Relaxed surfaces of YN3Zr2 (P4/nmm)

Miller indices refer to the conventional cell with roughly a = 3.3 Å, c = 28.1 Å. A slab's termination, or an adsorbate's site, needn't be the most stable one. Unless it was free, the lattice is the bulk crystal's, which may come from another functional.

A (001) slab (12 N, 4 Y and 8 Zr atoms), relaxed in r2SCAN with the first 16 atoms held:
24
Lattice="3.3124 0 0 0 3.3124 0 0 0 40.9792" pbc="T T F"
Zr 0.828 0.828 12.334
N 2.484 2.484 12.304
N 0.828 0.828 14.605
Zr 2.484 2.484 14.593
Zr 0.828 0.828 16.868
N 2.484 2.484 16.869
N 0.828 0.828 19.143
Zr 2.484 2.484 19.145
Zr 0.828 0.828 21.42
N 2.484 2.484 21.408
N 0.828 0.828 23.709
Zr 2.484 2.484 23.678
Zr 0.828 0.828 25.983
N 2.484 2.484 25.959
N 0.828 0.828 28.254
Y 2.484 2.484 28.362
Y 0.828 0.828 7.695
N 2.484 2.484 7.799
N 0.828 0.828 10.011
Zr 2.484 2.484 10.054
Y 0.828 0.828 30.845
N 2.484 2.484 30.841
N 0.828 0.828 33.225
Y 2.484 2.484 33.286
